Relaxed structures: P212121 KAs(001) on P21/c TaON(11-1)

2 cells of KAs(001) on 2 of TaON(11-1), with [010] along [101]; the film is strained by +0.2% and −2.5% in the plane and +0.9% along its normal. The learned potential PET-MAD placed the film on the substrate, for up to three pairs of terminations. DFT then relaxed up to 6 Å on each side of the interface, with the rest of the substrate held and the rest of the film rigid, and the same atoms of each slab alone.

The interface (32 As, 32 K, 48 N, 48 O and 48 Ta atoms), relaxed in r2SCAN+rVV10:
208
Lattice="6.5438 0 0 -0.3362 12.6887 0 0 0 56" pbc="T T F"
O 4.089 2.143 7.168
O 0.649 8.487 7.168
N 1.186 1.317 7.465
N 5.754 4.385 7.51
N 4.29 7.661 7.465
N 2.314 10.729 7.51
O 5.665 0.135 7.924
Ta 5.869 2.36 7.934
O 2.225 6.479 7.924
Ta 2.429 8.705 7.934
O 2.901 4.214 8.217
Ta 4.271 5.789 8.178
O 6.005 10.558 8.217
Ta 0.831 12.133 8.178
Ta 2.66 2.187 8.513
Ta 0.931 5.063 8.481
Ta 5.764 8.532 8.513
Ta 4.035 11.407 8.481
N 3.007 0.143 8.947
N 6.111 6.487 8.947
N 0.81 3.153 9.185
N 3.914 9.498 9.185
O 4.774 2.341 9.533
O 1.334 8.686 9.533
O 3.967 6.031 10.109
O 0.528 12.375 10.109
N 1.282 5.365 10.498
N 4.386 11.709 10.498
N 2.562 2.02 10.683
N 5.666 8.365 10.683
Ta 5.969 6.264 10.988
Ta 2.529 12.609 10.988
Ta 1.175 3.397 11.229
O 5.7 4.272 11.198
Ta 4.279 9.741 11.229
O 2.26 10.617 11.198
O 6.407 1.862 11.54
Ta 4.399 2.723 11.455
O 2.967 8.206 11.54
Ta 0.959 9.067 11.455
Ta 2.67 6.247 11.728
Ta 5.774 12.591 11.728
N 3.019 4.136 11.984
N 6.123 10.48 11.984
N 4.255 0.787 12.211
N 0.815 7.132 12.211
O 1.554 0.071 12.543
O 4.658 6.415 12.543
O 0.877 3.72 13.215
O 3.981 10.065 13.215
N 4.733 3.007 13.549
N 1.293 9.351 13.549
N 2.523 6.002 13.78
N 5.626 12.346 13.78
Ta 2.867 3.895 14.037
Ta 5.971 10.239 14.037
Ta 4.587 1.079 14.31
O 2.597 1.918 14.267
Ta 1.147 7.424 14.31
O 5.701 8.262 14.267
Ta 1.284 0.358 14.512
Ta 4.388 6.702 14.512
O 6.378 5.863 14.555
O 2.938 12.207 14.555
Ta 6.108 3.886 14.786
Ta 2.668 10.23 14.786
N 6.453 1.779 15.043
N 3.013 8.124 15.043
N 4.243 4.774 15.273
N 0.803 11.119 15.273
O 1.554 4.061 15.607
O 4.658 10.405 15.607
O 4.317 1.366 16.28
O 0.877 7.71 16.28
N 1.629 0.652 16.614
N 4.733 6.997 16.614
N 5.963 3.648 16.845
N 2.523 9.992 16.845
Ta 6.307 1.541 17.102
Ta 2.867 7.885 17.102
O 2.597 5.908 17.332
O 5.701 12.252 17.332
Ta 4.587 5.069 17.375
Ta 1.147 11.414 17.375
O 3.274 3.509 17.62
Ta 1.284 4.348 17.577
O -0.166 9.853 17.62
Ta 4.388 10.692 17.577
Ta 3.004 1.532 17.851
Ta 6.108 7.876 17.851
N -0.091 5.769 18.108
N 3.013 12.114 18.108
N 1.139 2.42 18.338
N 4.243 8.765 18.338
O 4.994 1.707 18.672
O 1.554 8.051 18.672
O 4.317 5.356 19.345
O 0.877 11.701 19.345
N 1.629 4.652 19.668
N 4.735 10.993 19.681
N 2.854 1.272 19.92
N 5.959 7.63 19.923
Ta 6.315 5.529 20.132
Ta 2.872 11.873 20.15
O 6.012 3.565 20.345
Ta 1.476 2.698 20.401
Ta 4.577 9.049 20.429
O 2.576 9.908 20.366
Ta 4.705 2.019 20.648
O 0.175 1.153 20.706
O 3.277 7.502 20.714
Ta 1.266 8.37 20.66
Ta 3.01 5.489 20.892
Ta 6.121 11.836 20.911
N 3.313 3.404 21.186
N -0.128 9.751 21.221
N 4.596 0.051 21.41
N 1.154 6.401 21.399
O 5.025 5.711 21.762
O 1.582 12.048 21.802
O 1.125 3.091 22.354
O 4.232 9.424 22.413
N 5.043 2.309 22.706
N 1.612 8.639 22.737
N 2.874 5.256 22.944
N 5.976 11.627 22.98
Ta 3.179 3.235 23.333
Ta 4.916 0.363 23.382
Ta 1.482 6.684 23.362
Ta -0.244 9.595 23.368
O 2.923 1.218 23.565
O 6.064 7.551 23.64
Ta 4.738 5.969 23.659
Ta 1.267 12.328 23.722
Ta -0.03 3.071 23.912
O 0.207 5.288 23.962
Ta 3.088 9.329 24
O 3.32 11.702 24.096
N 3.247 7.339 24.326
N 0.094 1.067 24.375
N 4.687 4.102 24.467
N 1.259 10.441 24.484
O 1.784 3.306 24.742
O 4.923 9.635 24.799
K 3.093 4.748 26.599
K 3.709 11.418 26.72
K 0.009 9.454 27.195
As 3.013 8.089 27.605
As 3.206 1.638 27.742
K 0.17 2.967 27.654
As 1.228 6.514 28.385
As 1.176 12.647 28.431
As 3.815 3.316 29.419
As 3.711 9.623 29.397
K 4.857 6.477 29.829
K 5.096 0.11 29.996
As 1.945 4.832 30.11
As 1.876 11.086 30.217
K 1.916 1.585 31.316
K 1.705 7.959 31.297
K 5.405 3.78 32.223
K 5.237 10.124 32.223
As 5.65 0.607 33.4
As 5.482 6.951 33.4
K 1.819 5.292 33.749
K 1.65 11.636 33.749
As 0.771 2.158 34.351
As 0.603 8.502 34.351
As 4.781 5.264 35.1
As 4.613 11.608 35.1
K 3.747 2.071 35.696
K 3.579 8.415 35.696
As -0.017 3.814 36.057
As -0.185 10.158 36.057
K 0.24 0.612 37.229
K 0.072 6.957 37.229
K 3.383 4.796 38.051
K 3.215 11.141 38.051
As 3.299 1.629 39.227
As 3.131 7.973 39.227
K 0.415 3.29 39.577
K 0.247 9.634 39.577
As 1.639 0.075 40.181
As 1.471 6.42 40.181
As 4.01 3.31 40.938
As 3.842 9.654 40.938
K 5.198 0.169 41.528
K 5.03 6.513 41.528
As 2.263 4.767 41.886
As 2.095 11.112 41.886
K 2.15 1.619 43.058
K 1.982 7.963 43.058
K 5.408 3.81 43.905
K 5.24 10.155 43.905
As 5.681 0.62 45.077
As 5.513 6.964 45.077
K 1.88 5.348 45.432
K 1.712 11.692 45.432
As 0.828 2.202 45.961
As 0.66 8.546 45.961
As 4.831 5.344 46.836
As 4.663 11.688 46.836
K 3.806 2.269 47.307
K 3.638 8.614 47.307
As 0.061 3.787 47.689
As -0.107 10.131 47.689
K 0.449 0.561 48.782
K 0.281 6.905 48.782

The strained slab of P212121 KAs(001) alone (32 As and 32 K atoms), relaxed in r2SCAN+rVV10:
64
Lattice="6.5438 0 0 -0.3362 12.6887 0 0 0 35.84" pbc="T T F"
K 3.528 4.953 6.831
K 3.356 11.295 6.829
As 3.205 1.686 7.859
As 3.038 8.03 7.859
K 0.295 3.081 8.213
K 0.127 9.425 8.21
As 1.493 0.031 8.665
As 1.327 6.376 8.666
As 3.876 3.299 9.608
As 3.709 9.644 9.607
K 5.076 0.147 10.16
K 4.91 6.492 10.162
As 2.072 4.792 10.448
As 1.903 11.136 10.446
K 1.983 1.592 11.603
K 1.82 7.936 11.606
K 5.392 3.786 12.48
K 5.224 10.13 12.48
As 5.637 0.613 13.658
As 5.469 6.957 13.658
K 1.806 5.298 14.007
K 1.638 11.643 14.007
As 0.759 2.164 14.608
As 0.591 8.508 14.608
As 4.769 5.27 15.357
As 4.6 11.614 15.357
K 3.734 2.077 15.954
K 3.566 8.422 15.954
As -0.03 3.82 16.315
As -0.198 10.165 16.315
K 0.227 0.619 17.486
K 0.059 6.963 17.486
K 3.371 4.803 18.308
K 3.203 11.147 18.308
As 3.286 1.635 19.484
As 3.118 7.98 19.484
K 0.403 3.296 19.835
K 0.234 9.641 19.835
As 1.627 0.081 20.439
As 1.459 6.426 20.439
As 3.998 3.316 21.195
As 3.829 9.661 21.195
K 5.185 0.175 21.785
K 5.017 6.519 21.785
As 2.251 4.774 22.143
As 2.083 11.118 22.143
K 2.138 1.625 23.315
K 1.97 7.969 23.315
K 5.395 3.817 24.163
K 5.227 10.161 24.163
As 5.669 0.626 25.335
As 5.501 6.97 25.335
K 1.867 5.354 25.689
K 1.699 11.699 25.689
As 0.815 2.208 26.218
As 0.647 8.553 26.218
As 4.818 5.35 27.094
As 4.65 11.695 27.094
K 3.794 2.275 27.564
K 3.626 8.62 27.564
As 0.049 3.793 27.946
As -0.119 10.137 27.946
K 0.436 0.567 29.04
K 0.268 6.911 29.04
